Relaxed structures from a DFT study of interstitial O near the interface of amorphous HfO2 on amorphous InGaZn4O7

They can include metastable forms and reference structures, such as a clean host or a free molecule. Learned potentials proposed many of the starting structures, and made any amorphous part.

A periodic cell (Ga11Hf40In11O158Zn44), relaxed in r2SCAN:
264
Lattice="11 0 0 0 11 0 0 0 26.5684" pbc="T T T"
O 4.375 8.613 0.153
O 10.944 7.105 0.558
O 2.942 6.47 0.67
In 1.458 2.504 0.848
O 6.769 8.959 0.911
O 9.709 9.486 0.875
Zn 7.337 7.099 1.117
Zn 0.149 10.773 1.057
O 6.172 5.539 1.321
Zn 5.904 1.783 1.421
O 1.282 4.467 1.478
Zn 2.848 8.356 1.464
O 1.851 9.954 1.503
O 5.164 10.971 1.528
In 7.984 10.502 1.586
O 10.854 1.56 2.029
Zn 4.423 6.01 1.969
Zn 3.32 0.051 2.153
Zn 10.168 7.921 2.179
O 7.798 1.43 2.324
O 2.624 1.853 2.473
Zn 5.533 9.131 2.502
O 5.409 3.226 2.583
O 8.905 4.117 2.674
Zn 6.93 4.358 2.693
Ga 9.299 2.351 2.778
O 8.426 7.249 2.783
O 4.239 7.792 2.881
Zn 1.476 5.168 3.219
O 3.456 5.408 3.611
O 7.047 9.944 3.575
Zn 0.988 1.834 3.715
In 3.739 3.204 3.733
O 0.12 6.503 3.65
O 10.264 9.17 3.905
O 3.995 10.577 4.006
In 9.054 5.704 4.117
Zn 5.795 0.235 4.368
O 1.725 3.517 4.443
Zn 8.213 8.683 4.448
O 9.965 1.874 4.518
O 7.101 4.878 4.619
Ga 3.626 7.036 4.605
O 2.197 8.348 4.571
Zn 10.15 10.935 4.714
Ga 0.41 7.954 4.762
O 5.035 2.053 5.028
O 1.276 0.291 5.088
Ga 2.746 10.026 5.164
Zn 6.374 3.356 5.457
O 8.288 7.195 5.667
O 5.058 7.371 5.714
Zn 1.058 4.687 5.914
O 10.06 4.958 5.859
Zn 9.573 3.066 6.102
Zn 6.543 6.14 6.091
O 8.904 10.387 6.097
O 2.391 6.094 6.253
O 6.019 10.839 6.371
Ga 1.194 1.351 6.635
O 0.104 7.938 6.57
O 7.778 2.418 6.724
Zn 5.379 8.979 6.737
Zn 4.69 1.298 6.765
Ga 7.698 0.498 6.925
O 0.471 2.995 6.924
O 5.364 4.495 6.861
O 3.309 9.486 6.877
In 9.481 6.575 7.321
O 2.866 1.127 7.388
Zn 10.213 9.57 7.361
Zn 3.731 5.304 7.45
Zn 2.011 7.675 7.534
O 0.104 0.31 7.703
O 7.641 5.528 7.956
O 6.365 8.341 8.34
In 6.604 3.649 8.395
O 5.25 2.014 8.5
Ga 2.687 10.462 8.459
O 7.712 0.269 8.738
Zn 0.658 3.885 8.713
O 10.69 5.559 8.727
O 9.415 8.392 8.74
O 3.516 6.907 8.82
O 1.474 9.099 8.827
O 2.624 4.143 8.855
Zn 3.338 2.358 9.201
Ga 0.257 0.934 9.44
Zn 4.662 8.359 9.45
Zn 5.775 0.538 9.621
In 6.759 6.453 9.6
O 4.221 10.254 9.582
O 2.062 0.783 9.82
O 10.703 2.606 9.828
In 7.727 9.341 9.792
O 5.364 4.887 9.999
In 10.956 8.951 10.298
Zn 8.304 1.369 10.401
O 7.407 3.131 10.381
In 3.31 5.506 10.402
O 10.106 10.887 10.366
Ga 10.301 5.915 10.464
O 8.448 6.113 10.879
O 6.093 7.995 10.855
O 4.095 2.092 11.036
O 0.569 7.117 11.029
O 6.95 10.991 11.095
Zn 5.615 3.341 11.325
O 8.962 8.851 11.495
In 3.344 10.992 11.521
Zn 8.438 4.268 11.656
O 10.447 4.568 11.736
Zn 10.799 2.641 11.792
O 1.601 9.81 11.909
O 2.319 4.594 12.043
O 3.748 6.899 12.039
Zn 2.116 7.974 12.081
Zn 9.383 10.645 12.213
O 9.103 1.628 12.281
Zn 2.771 2.666 12.399
Zn 8.284 7.374 12.544
O 4.739 9.745 12.545
Ga 5.192 7.956 12.572
Zn 6.395 10.773 12.941
O 1.047 1.837 12.996
O 5.209 3.975 13.119
Zn 0.616 5.444 13.078
O 6.541 7.005 13.432
O 3.718 0.92 13.471
Zn 3.598 5.135 13.485
O 8.202 4.108 13.578
O 1.398 7.181 13.682
Zn 1.054 10.899 13.712
O 6.572 1.589 13.793
O 10.217 10.013 13.822
Ga 8.296 2.276 13.863
O 9.541 6.685 13.903
Zn 6.493 5.053 14.031
Zn 10.748 8.17 14.133
O 7.227 9.572 14.254
O 3.005 3.228 14.382
O 10.932 4.244 14.607
Zn 4.051 10.259 14.607
Hf 4.841 2.231 14.672
O 4.54 8.268 14.703
O 2.127 9.729 14.925
Hf 1.2 2.739 15.011
O 9.304 1.489 15.186
O 3.444 5.799 15.269
Hf 9.33 5.283 15.378
Hf 2.581 7.669 15.354
Hf 8.764 10.305 15.367
Hf 6.493 7.834 15.54
O 7.294 5.902 15.634
O 1.006 0.924 15.668
O 4.776 0.697 16.027
O 5.203 3.77 15.987
O 0.523 7.743 16.103
O 8.25 3.766 16.233
O 1.177 6.431 16.213
O 8.41 8.384 16.196
O 10.403 9.823 16.451
O 7.57 0.404 16.579
O 1.908 3.415 16.821
Hf 1.37 10.328 16.923
Hf 3.463 4.757 17.016
O 5.371 6.553 17.029
O 5.838 9.096 17.01
Hf 8.749 2.055 17.21
O 9.712 6.055 17.213
O 2.833 8.733 17.174
Hf 6.623 4.692 17.379
Hf 10.01 8.053 17.531
Hf 5.843 0.058 17.674
O 1.997 0.752 18.127
O 10.242 3.494 18.087
O 10.156 0.961 18.237
Hf 4.44 7.921 18.197
O 7.249 2.837 18.316
O 4.864 4.217 18.439
O 3.054 6.214 18.387
Hf 0.927 2.351 18.529
O 0.291 9.42 18.642
O 7.622 5.788 18.8
O 7.46 0.264 19.042
O 8.703 8.683 18.95
O 4.672 9.888 18.953
O 5.087 1.488 19.221
Hf 9.513 5.095 19.221
O 2.255 3.783 19.327
O 0.296 6.884 19.358
Hf 9.339 10.625 19.599
O 5.604 7.441 19.843
Hf 4.16 3.23 20.065
Hf 1.833 5.678 20.104
Hf 7.166 1.977 20.319
Hf 7.619 7.687 20.331
O 8.61 3.628 20.39
Hf 1.031 8.759 20.383
O 0.577 1.974 20.509
O 2.359 10.309 20.568
Hf 4.323 10.966 20.56
O 2.72 7.582 20.66
O 8.956 1.131 20.849
O 10.904 4.675 20.755
O 8.962 6.408 20.945
O 5.867 3.415 21.104
O 10.844 10.332 21.073
O 3.305 1.667 21.177
O 3.58 5.027 21.205
O 8.315 9.513 21.314
O 6.127 0.519 21.449
Hf 9.986 2.744 21.584
Hf 4.655 7.355 21.679
Hf 1.556 0.716 21.843
O 4.684 9.434 21.889
O 10.932 7.977 22.079
O 6.677 7.973 22.182
O 1.388 5.927 22.324
Hf 10.198 5.895 22.486
O 7.837 2.526 22.677
O 5.727 5.871 22.662
Hf 6.556 10.035 22.73
O 1.713 3.242 22.948
Hf 9.855 9.854 22.868
O 10.813 1.154 22.952
Hf 6.518 4.053 22.973
O 1.616 9.718 23.018
Hf 2.938 4.665 23.145
O 10.284 3.936 23.221
O 8.258 5.479 23.444
O 3.557 7.286 23.382
Hf 1.528 7.706 23.464
O 4.606 3.464 23.632
O 8.255 10.877 23.576
O 2.342 0.987 23.79
O 8.817 8.25 23.796
Hf 7.085 7.061 24.111
O 5.704 0.58 24.244
Hf 0.52 2.465 24.491
O 10.95 6.711 24.486
O 6.031 8.877 24.521
Hf 7.74 1.503 24.664
O 10.756 9.669 24.752
Hf 4.042 1.873 24.86
Zn 9.118 4.138 24.912
O 2.452 5.663 24.867
O 7.161 3.573 24.978
Hf 1.82 10.423 25.01
O 9.525 2.089 25.119
O 5.579 6.107 25.274
O 2.125 8.403 25.293
Hf 3.894 7.159 25.486
O 2.378 2.909 25.585
Hf 9.837 8.084 25.652
O 3.642 0.018 25.778
O 10.967 4.099 25.75
O 8.178 6.978 25.92
O 0.799 0.875 26.058
Hf 5.542 10.177 26.073
O 7.264 0.393 26.332
Zn 5.889 4.391 26.276
O 5.088 2.596 26.385
Hf 1.082 5.633 26.409

A periodic cell (Ga11Hf40In11O158Zn44), relaxed in r2SCAN:
264
Lattice="11 0 0 0 11 0 0 0 26.5684" pbc="T T T"
O 4.384 8.607 0.146
O 10.946 7.111 0.563
O 2.942 6.468 0.671
In 1.469 2.512 0.844
O 6.771 8.96 0.91
O 9.711 9.49 0.883
Zn 7.337 7.101 1.11
Zn 0.145 10.783 1.054
O 6.171 5.546 1.318
Zn 5.899 1.782 1.425
O 1.284 4.471 1.481
Zn 2.848 8.357 1.454
O 1.855 9.958 1.469
O 5.164 10.968 1.534
In 7.984 10.505 1.586
O 10.855 1.567 2.019
Zn 4.423 6.009 1.972
Zn 3.317 0.047 2.156
Zn 10.169 7.926 2.182
O 7.793 1.434 2.321
O 2.623 1.851 2.47
Zn 5.531 9.126 2.494
O 5.399 3.239 2.567
O 8.904 4.121 2.652
Zn 6.928 4.357 2.684
Ga 9.297 2.356 2.763
O 8.425 7.248 2.778
O 4.23 7.795 2.875
Zn 1.473 5.172 3.222
O 3.452 5.41 3.609
O 7.043 9.941 3.568
Zn 0.983 1.835 3.71
In 3.738 3.205 3.728
O 0.115 6.505 3.655
O 10.249 9.167 3.915
O 3.978 10.582 4.018
In 9.055 5.696 4.105
Zn 5.787 0.23 4.358
O 1.724 3.515 4.44
Zn 8.2 8.665 4.42
O 9.958 1.879 4.502
O 7.105 4.877 4.605
Ga 3.607 7.041 4.6
O 2.182 8.353 4.551
Zn 10.129 10.941 4.702
Ga 0.401 7.954 4.773
O 5.042 2.057 5.011
O 1.256 0.285 5.073
Ga 2.727 10.023 5.17
Zn 6.376 3.36 5.457
O 8.284 7.194 5.658
O 5.047 7.381 5.696
Zn 1.054 4.675 5.911
O 10.059 4.95 5.851
Zn 9.564 3.057 6.094
Zn 6.534 6.148 6.066
O 8.888 10.425 6.099
O 2.374 6.102 6.235
O 6.003 10.827 6.359
Ga 1.191 1.328 6.628
O 0.098 7.952 6.586
Zn 4.68 1.287 6.739
O 7.771 2.425 6.717
Zn 5.353 8.978 6.734
O 5.381 4.53 6.845
Ga 7.664 0.511 6.937
O 0.455 2.966 6.914
O 3.256 9.453 6.889
In 9.48 6.564 7.302
Zn 10.147 9.568 7.341
O 2.866 1.097 7.361
Zn 3.725 5.306 7.415
Zn 2.004 7.673 7.554
O 0.169 0.233 7.716
O 7.667 5.526 7.964
O 6.34 8.336 8.329
O 5.257 2.032 8.441
In 6.601 3.665 8.394
Ga 2.665 10.45 8.473
O 7.7 0.282 8.745
Zn 0.689 3.875 8.697
O 10.74 5.576 8.691
O 9.363 8.401 8.736
O 2.65 4.131 8.791
O 3.525 6.884 8.803
O 1.516 9.044 8.945
Zn 3.354 2.362 9.173
Ga 0.271 0.925 9.431
Zn 4.633 8.357 9.451
In 6.763 6.491 9.574
O 4.216 10.254 9.582
Zn 5.706 0.655 9.715
O 2.077 0.821 9.804
O 10.707 2.599 9.787
In 7.65 9.383 9.8
O 5.418 4.895 10.006
In 10.855 8.956 10.276
Zn 8.31 1.363 10.393
O 7.382 3.107 10.373
In 3.369 5.47 10.384
Ga 10.293 5.914 10.409
O 10.096 10.924 10.379
O 8.451 6.132 10.856
O 6.087 8.031 10.851
O 4.218 2.013 10.965
O 6.925 0.026 11.112
O 0.469 7.142 11.095
Zn 5.601 3.374 11.382
In 3.36 0.013 11.513
O 8.925 8.906 11.495
Zn 8.391 4.257 11.596
O 10.393 4.506 11.631
Zn 10.818 2.591 11.748
Zn 2.145 8.064 11.772
O 2.459 4.466 11.927
O 3.716 6.995 11.937
O 1.594 9.912 11.891
Zn 9.388 10.674 12.244
O 9.093 1.652 12.289
Zn 2.82 2.631 12.406
Zn 8.29 7.397 12.502
Ga 5.161 7.998 12.574
O 4.736 9.803 12.602
O 1.037 1.847 13.008
Zn 6.402 10.84 12.966
Zn 0.111 5.429 13.117
O 5.126 4.039 13.17
O 3.714 1.031 13.443
O 6.559 7.074 13.404
O 8.161 4.157 13.531
Zn 3.352 5.136 13.616
O 1.442 7.83 13.589
Zn 1.078 10.886 13.694
O 6.546 1.669 13.796
O 9.606 6.663 13.833
Ga 8.281 2.329 13.859
Zn 6.457 5.132 13.948
O 1.569 6.394 13.895
O 10.198 10.078 13.879
O 7.185 9.645 14.309
O 2.94 3.287 14.442
Zn 10.598 8.237 14.4
Zn 4.103 10.322 14.616
Hf 4.814 2.31 14.691
O 10.775 4.197 14.695
O 4.529 8.246 14.687
Hf 1.116 2.737 15.005
O 2.217 9.88 14.996
O 9.273 1.551 15.198
Hf 9.222 5.311 15.418
Hf 2.575 7.75 15.392
Hf 8.754 10.38 15.404
Hf 6.517 7.888 15.533
O 3.305 5.841 15.559
O 7.237 5.916 15.59
O 0.92 0.958 15.707
O 4.781 0.73 16.009
O 5.122 3.776 16.09
O 0.622 7.831 16.083
O 8.519 8.325 16.068
O 8.18 3.795 16.255
O 7.553 0.473 16.606
O 10.301 9.967 16.596
O 1.798 3.395 16.837
Hf 1.345 10.35 16.907
O 5.875 9.148 16.998
O 5.469 6.617 17.078
Hf 8.743 2.103 17.244
Hf 3.39 4.662 17.16
O 9.787 6.027 17.187
O 2.894 8.744 17.166
Hf 6.586 4.74 17.412
Hf 10.161 8.03 17.492
Hf 5.833 0.104 17.68
O 2.002 0.746 18.129
O 10.221 3.513 18.107
Hf 4.473 7.935 18.194
O 10.156 1.008 18.291
O 7.249 2.864 18.358
O 3.008 6.243 18.401
Hf 0.906 2.329 18.523
O 4.893 4.286 18.542
O 0.403 9.371 18.628
O 7.667 5.826 18.795
O 8.771 8.662 18.915
O 4.699 9.898 18.96
O 7.457 0.271 19.057
O 5.078 1.504 19.227
Hf 9.548 5.121 19.232
O 2.302 3.803 19.262
O 0.275 6.839 19.321
Hf 9.326 10.615 19.586
O 5.616 7.445 19.851
Hf 4.175 3.232 20.116
Hf 1.831 5.675 20.127
Hf 7.191 1.991 20.344
Hf 7.652 7.689 20.296
O 8.628 3.651 20.424
Hf 1.062 8.779 20.401
O 0.614 1.997 20.522
O 2.382 10.317 20.591
Hf 4.342 10.969 20.571
O 2.713 7.569 20.704
O 10.931 4.675 20.766
O 8.973 1.135 20.855
O 8.971 6.415 20.967
O 5.883 3.414 21.136
O 10.855 10.338 21.053
O 3.327 1.667 21.209
O 3.565 4.999 21.232
O 8.334 9.516 21.292
O 6.142 0.521 21.454
Hf 10.008 2.748 21.586
Hf 4.682 7.36 21.69
Hf 1.57 0.729 21.857
O 4.699 9.435 21.897
O 10.948 7.97 22.074
O 6.703 7.976 22.171
O 1.39 5.911 22.349
Hf 10.197 5.898 22.509
O 7.837 2.518 22.692
O 5.749 5.876 22.661
Hf 6.582 10.029 22.722
O 1.705 3.21 22.938
Hf 9.885 9.855 22.862
O 10.82 1.142 22.958
Hf 6.531 4.057 22.998
O 1.595 9.717 23.021
O 10.288 3.933 23.23
Hf 2.922 4.638 23.166
O 3.575 7.29 23.391
O 8.268 5.471 23.468
Hf 1.546 7.698 23.461
O 4.61 3.468 23.644
O 8.274 10.867 23.573
O 2.356 0.973 23.8
O 8.843 8.241 23.782
Hf 7.099 7.069 24.104
O 5.714 0.583 24.246
Hf 0.517 2.456 24.501
O 10.96 6.715 24.493
O 6.055 8.884 24.515
Hf 7.749 1.493 24.661
O 10.755 9.685 24.766
Hf 4.053 1.865 24.861
Zn 9.123 4.131 24.928
O 2.454 5.663 24.872
O 7.169 3.562 24.997
Hf 1.825 10.417 25.023
O 9.532 2.082 25.131
O 5.592 6.104 25.268
O 2.13 8.398 25.293
Hf 3.903 7.148 25.488
O 2.383 2.915 25.572
Hf 9.845 8.091 25.653
O 3.651 0.014 25.783
O 10.972 4.098 25.757
O 8.183 6.996 25.918
O 0.809 0.881 26.061
Hf 5.55 10.173 26.07
O 7.269 0.388 26.331
Zn 5.89 4.388 26.281
O 5.084 2.594 26.39
Hf 1.083 5.638 26.412

A periodic cell (Ga11Hf40In11O158Zn44, charge +1, net moment 1 μB), relaxed in r2SCAN:
264
Lattice="11 0 0 0 11 0 0 0 26.5684" pbc="T T T"
O 4.389 8.574 0.109
O 2.933 6.444 0.644
O 10.938 7.103 0.568
In 1.508 2.527 0.801
O 6.747 8.942 0.942
O 9.704 9.482 0.91
Zn 0.117 10.802 1.041
Zn 7.325 7.09 1.129
O 6.162 5.528 1.312
O 1.867 9.964 1.307
Zn 5.892 1.773 1.441
O 1.283 4.468 1.447
Zn 2.852 8.349 1.429
O 5.179 10.956 1.515
In 7.966 10.488 1.605
O 10.862 1.581 1.994
Zn 4.417 6.004 1.967
Zn 3.316 0.039 2.086
Zn 10.153 7.919 2.196
O 7.8 1.435 2.28
O 2.635 1.841 2.425
Zn 5.508 9.129 2.542
O 5.409 3.214 2.598
Ga 9.297 2.357 2.746
O 8.894 4.122 2.658
Zn 6.922 4.349 2.692
O 8.408 7.252 2.791
O 4.194 7.787 2.862
Zn 1.465 5.168 3.193
O 3.448 5.389 3.578
O 0.108 6.505 3.645
O 7.024 9.954 3.594
Zn 0.981 1.82 3.671
In 3.726 3.191 3.724
O 10.245 9.173 3.922
O 3.971 10.568 3.958
In 9.03 5.704 4.109
Zn 5.757 0.223 4.399
O 1.703 3.497 4.399
O 9.939 1.871 4.49
Zn 8.194 8.695 4.463
O 7.082 4.872 4.618
Ga 3.569 7.011 4.609
O 2.173 8.371 4.561
Zn 10.122 10.944 4.714
Ga 0.396 7.953 4.766
O 5.01 2.041 5.035
O 1.269 0.308 5.064
Ga 2.736 10.042 5.148
Zn 6.355 3.346 5.457
O 8.258 7.205 5.672
O 5.024 7.377 5.697
O 10.022 4.954 5.844
Zn 1.014 4.673 5.853
Zn 9.536 3.056 6.077
O 2.353 6.08 6.116
Zn 6.502 6.139 6.064
O 8.878 10.398 6.105
O 5.983 10.828 6.404
Ga 1.183 1.363 6.609
O 0.089 7.947 6.582
O 7.748 2.418 6.727
Zn 4.677 1.318 6.788
Zn 5.305 8.957 6.793
Ga 7.665 0.502 6.933
O 0.441 2.999 6.892
O 5.324 4.473 6.851
O 3.277 9.535 6.879
In 9.449 6.571 7.307
O 2.845 1.17 7.394
Zn 3.682 5.312 7.356
Zn 10.181 9.584 7.365
Zn 1.947 7.696 7.496
O 0.107 0.312 7.687
O 7.588 5.559 7.938
In 6.558 3.686 8.416
O 5.227 2.031 8.533
O 6.172 8.375 8.488
Ga 2.663 10.521 8.472
O 3.411 6.867 8.602
Zn 0.616 3.892 8.67
O 10.687 5.585 8.686
O 7.689 0.281 8.753
O 9.379 8.416 8.753
O 2.568 4.163 8.874
O 1.485 9.136 8.853
Zn 3.314 2.398 9.211
Ga 0.236 0.968 9.413
Zn 4.403 8.339 9.478
Zn 5.776 0.519 9.598
In 6.735 6.532 9.571
O 4.184 10.3 9.639
O 2.037 0.842 9.833
O 10.632 2.63 9.79
In 7.774 9.396 9.86
O 5.33 4.994 10.036
In 3.235 5.607 10.328
In 10.97 8.983 10.302
Zn 8.277 1.407 10.424
O 7.352 3.167 10.413
Ga 10.331 5.952 10.427
O 10.1 10.935 10.368
O 8.486 6.114 10.813
O 0.639 7.122 10.964
O 6.529 8.026 11.034
O 6.941 0.032 11.123
O 4.039 2.219 11.069
O 3.783 7.504 11.248
Zn 5.553 3.461 11.366
In 3.353 0.077 11.556
Zn 8.47 4.299 11.599
O 9.125 8.913 11.557
Zn 10.787 2.65 11.745
O 10.503 4.589 11.695
O 1.602 9.913 11.985
Zn 2.094 8.034 12.119
O 2.485 4.866 12.18
O 9.106 1.651 12.301
Zn 9.51 10.698 12.27
Zn 2.753 2.839 12.406
Zn 8.204 7.427 12.411
Ga 5.218 8.043 12.383
O 4.775 9.821 12.702
O 1.053 1.922 12.974
Zn 0.651 5.477 13.013
Zn 6.443 10.845 12.979
O 5.175 4.081 13.224
O 3.723 1.044 13.472
O 8.203 4.152 13.533
O 6.488 7.143 13.491
O 1.266 7.215 13.689
Zn 1.098 10.916 13.715
O 6.56 1.666 13.823
O 9.413 6.703 13.845
O 3.945 7.496 13.845
Ga 8.286 2.323 13.861
Zn 3.553 5.153 13.879
Zn 6.526 5.196 13.938
O 10.233 10.078 13.971
Zn 10.589 8.166 14.199
O 2.945 3.279 14.416
O 7.224 9.651 14.353
O 10.967 4.316 14.596
Zn 4.077 10.41 14.617
Hf 4.821 2.318 14.693
O 2.253 9.792 14.921
Hf 1.131 2.721 14.994
O 4.525 8.224 15.006
O 9.336 1.578 15.188
Hf 9.286 5.269 15.263
Hf 2.416 7.743 15.381
Hf 8.771 10.405 15.429
Hf 6.684 7.893 15.544
O 0.98 0.876 15.633
O 2.91 5.802 15.648
O 7.293 5.924 15.624
O 4.762 0.757 16.032
O 5.045 3.835 16.084
O 0.503 8.148 16.065
O 8.595 8.404 16.148
O 8.177 3.777 16.201
O 7.518 0.528 16.549
O 1.822 3.312 16.833
O 10.182 10.181 16.923
Hf 1.341 10.279 16.904
O 5.865 9.127 16.962
O 9.842 5.963 17.072
O 5.421 6.559 17.057
Hf 8.708 2.13 17.206
O 2.843 8.727 17.189
Hf 3.346 4.663 17.264
Hf 6.583 4.758 17.375
Hf 10.187 7.905 17.586
Hf 5.822 0.095 17.672
O 1.998 0.669 18.127
O 10.219 3.393 18.125
O 10.182 0.932 18.234
Hf 4.463 7.925 18.153
O 7.25 2.887 18.342
Hf 0.972 2.294 18.516
O 2.997 6.263 18.492
O 4.911 4.295 18.561
O 0.509 9.204 18.657
O 7.701 5.846 18.751
O 8.775 8.584 18.926
O 4.689 9.89 18.947
O 7.457 0.251 19.01
O 5.101 1.5 19.215
O 2.322 3.811 19.211
Hf 9.559 5.08 19.218
O 0.164 6.642 19.21
Hf 9.265 10.528 19.606
O 5.583 7.423 19.835
Hf 4.203 3.243 20.134
Hf 1.784 5.646 20.18
Hf 7.196 1.993 20.324
Hf 7.631 7.616 20.288
O 8.627 3.645 20.42
O 0.614 1.976 20.488
Hf 1.116 8.859 20.489
Hf 4.373 10.976 20.571
O 2.407 10.36 20.662
O 8.992 1.149 20.763
O 10.928 4.625 20.774
O 2.644 7.525 20.827
O 8.949 6.354 20.976
O 10.821 10.342 21.044
O 5.908 3.415 21.13
O 3.359 1.684 21.196
O 3.505 4.91 21.281
O 8.311 9.498 21.253
O 6.172 0.515 21.438
Hf 10.011 2.744 21.582
Hf 4.688 7.338 21.702
Hf 1.586 0.8 21.902
O 4.733 9.421 21.868
O 10.96 7.905 22.04
O 6.716 7.942 22.165
O 1.365 5.814 22.385
Hf 10.16 5.89 22.548
O 5.754 5.849 22.634
O 7.85 2.504 22.672
Hf 6.619 9.996 22.691
O 1.624 3.034 22.844
Hf 9.954 9.823 22.903
O 10.798 1.114 22.966
Hf 6.526 4.035 23.01
O 1.456 9.678 23.025
O 10.265 3.916 23.241
Hf 2.833 4.476 23.195
O 3.616 7.351 23.411
Hf 1.576 7.632 23.439
O 8.257 5.446 23.502
O 8.306 10.845 23.536
O 4.592 3.424 23.617
O 2.435 0.866 23.795
O 8.885 8.204 23.762
Hf 7.105 7.062 24.116
O 5.727 0.582 24.235
Hf 0.449 2.43 24.521
O 10.963 6.71 24.498
O 6.111 8.89 24.498
Hf 7.746 1.445 24.647
O 2.439 5.657 24.819
O 10.721 9.725 24.84
Hf 4.08 1.813 24.86
O 7.146 3.512 24.995
Zn 9.093 4.111 24.952
Hf 1.828 10.377 25.064
O 9.511 2.065 25.166
O 5.604 6.072 25.249
O 2.108 8.357 25.278
O 2.368 2.944 25.45
Hf 3.908 7.107 25.477
O 10.954 4.098 25.746
Hf 9.847 8.091 25.676
O 3.668 10.995 25.807
O 8.173 7.017 25.928
O 0.829 0.905 26.048
Hf 5.566 10.141 26.078
O 7.296 0.332 26.305
Zn 5.883 4.361 26.29
O 5.045 2.585 26.411
Hf 1.074 5.647 26.388
